Relaxed structures: I41/a SrMoO4(001) on C2/m As2Te3(001)

3 cells of SrMoO4(001) on 3 of As2Te3(001), with [110] along [1-10]; the film is strained by +3.6% and −2.1% in the plane and −0.2% along its normal. The learned potential PET-MAD placed the film on the substrate, for up to three pairs of terminations. DFT then relaxed up to 6 Å on each side of the interface, with the rest of the substrate held and the rest of the film rigid, and the same atoms of each slab alone.

The strained slab of I41/a SrMoO4(001) alone (21 Mo, 84 O and 21 Sr atoms), relaxed in r2SCAN+rVV10:
126
Lattice="2.0108 7.3267 0 -12.0649 0 0 0 0 33.6" pbc="T T F"
O -9.205 0.454 7
O -1.492 0.88 7
O -4.513 2.896 7
O -8.865 3.322 7
O 0.179 5.338 7
O -4.173 5.764 7
Sr -5.345 0.666 7.983
Mo -9.032 1.888 7.99
Sr -0.653 3.108 7.983
Mo -4.34 4.33 7.99
Sr -8.026 5.55 7.983
Mo 0.352 6.772 7.99
O -7.491 1.726 8.906
O -10.571 2.05 8.911
O -2.799 4.168 8.906
O -5.879 4.492 8.911
O -10.172 6.61 8.906
O -1.187 6.934 8.911
O -1.512 1.771 9.93
O -4.485 2.003 9.93
O -8.885 4.213 9.93
O 0.207 4.445 9.93
O -4.193 6.655 9.93
O -7.166 6.887 9.93
Sr -11.377 0.664 10.882
Mo -2.999 1.885 10.9
Sr -6.686 3.106 10.882
Mo -10.372 4.327 10.9
Sr -1.994 5.548 10.882
Mo -5.68 6.769 10.9
O -3.073 0.408 11.879
O -7.617 0.92 11.88
O -10.447 2.85 11.879
O -2.925 3.362 11.88
O -5.754 5.292 11.879
O -10.298 5.804 11.88
O -0.719 1.611 12.848
O -8.092 4.054 12.848
O -3.4 6.496 12.848
O -5.281 2.158 12.851
O -0.589 4.6 12.851
O -7.962 7.042 12.851
Mo -5.346 0.663 13.817
Mo -0.654 3.105 13.817
Mo -8.027 5.547 13.817
Sr -9.032 1.884 13.851
Sr -4.34 4.326 13.851
Sr 0.352 6.768 13.851
O -3.886 0.596 14.817
O -6.805 0.729 14.82
O 0.805 3.038 14.817
O -2.113 3.171 14.82
O -6.568 5.48 14.817
O -9.486 5.613 14.82
O -9.918 0.598 15.848
O -0.771 0.731 15.846
O -5.226 3.04 15.848
O -8.144 3.173 15.846
O -0.534 5.483 15.848
O -3.452 5.615 15.846
Mo -11.378 0.664 16.849
Sr -2.998 1.883 16.814
Mo -6.686 3.106 16.849
Sr -10.371 4.325 16.814
Mo -1.994 5.548 16.849
Sr -5.679 6.768 16.814
O -6.751 1.612 17.815
O -11.312 2.157 17.818
O -2.059 4.054 17.815
O -6.62 4.6 17.818
O -9.432 6.496 17.815
O -1.929 7.042 17.818
O -9.097 0.39 18.78
O -1.595 0.937 18.782
O -4.405 2.833 18.78
O -8.968 3.379 18.782
O 0.287 5.275 18.78
O -4.276 5.821 18.782
Mo -9.033 1.884 19.748
Mo -4.341 4.326 19.748
Mo 0.351 6.768 19.748
Sr -5.345 0.662 19.783
Sr -0.653 3.105 19.783
Sr -8.026 5.547 19.783
O -7.573 1.817 20.748
O -2.881 4.259 20.748
O 1.811 6.701 20.748
O -10.492 1.95 20.751
O -5.8 4.392 20.751
O -1.108 6.834 20.751
O -1.54 1.803 21.79
O -4.459 1.969 21.786
O -8.912 4.246 21.79
O 0.233 4.411 21.786
O -4.221 6.688 21.79
O -7.14 6.853 21.786
Sr -11.379 0.663 22.748
Sr -6.687 3.105 22.748
Sr -1.995 5.548 22.748
Mo -3.001 1.887 22.786
Mo -10.374 4.329 22.786
Mo -5.682 6.771 22.786
O -3.093 0.379 23.731
O -7.607 0.952 23.731
O -10.466 2.821 23.731
O -2.915 3.395 23.731
O -5.774 5.264 23.731
O -10.288 5.837 23.731
O -0.792 1.561 24.711
O -5.219 2.212 24.713
O -8.165 4.003 24.711
O -0.527 4.654 24.713
O -3.473 6.445 24.711
O -7.9 7.096 24.713
Mo -5.353 0.665 25.628
Mo -0.661 3.107 25.628
Mo -8.034 5.549 25.628
Sr -9.04 1.886 25.664
Sr -4.348 4.328 25.664
Sr 0.344 6.771 25.664
O -3.92 0.461 26.615
O -6.787 0.869 26.614
O 0.772 2.903 26.615
O -2.095 3.311 26.614
O -6.601 5.345 26.615
O -9.468 5.753 26.614
